Relaxed crystal structures

ScB2C2 (Pmc21), relaxed in r2SCAN:
{"group": "Pmc2_1", "cell": {"a": 3.723, "b": 5.485, "c": 4.808}, "sites": [["Sc", "2a", 0, 0.1563, 0], ["B", "2b", 0.5, 0.1307, 0.3326], ["B", "2b", 0.5, 0.6145, 0.3185], ["C", "2b", 0.5, 0.1255, 0.6643], ["C", "2b", 0.5, 0.6245, 0.6512]]}

ScB2C2 (Pbcn), relaxed in r2SCAN:
{"group": "Pbcn", "cell": {"a": 7.592, "b": 5.428, "c": 4.784}, "sites": [["Sc", "4c", 0, 0.1786, 0.25], ["B", "8d", 0.243, 0.1215, 0.58], ["C", "8d", 0.2368, 0.1257, 0.9131]]}

YB2C2 (Pbcn), relaxed in r2SCAN:
{"group": "Pbcn", "cell": {"a": 8.468, "b": 5.447, "c": 4.795}, "sites": [["Y", "4c", 0, 0.2071, 0.25], ["B", "8d", 0.2391, 0.1226, 0.5936], ["C", "8d", 0.2388, 0.1234, 0.9264]]}
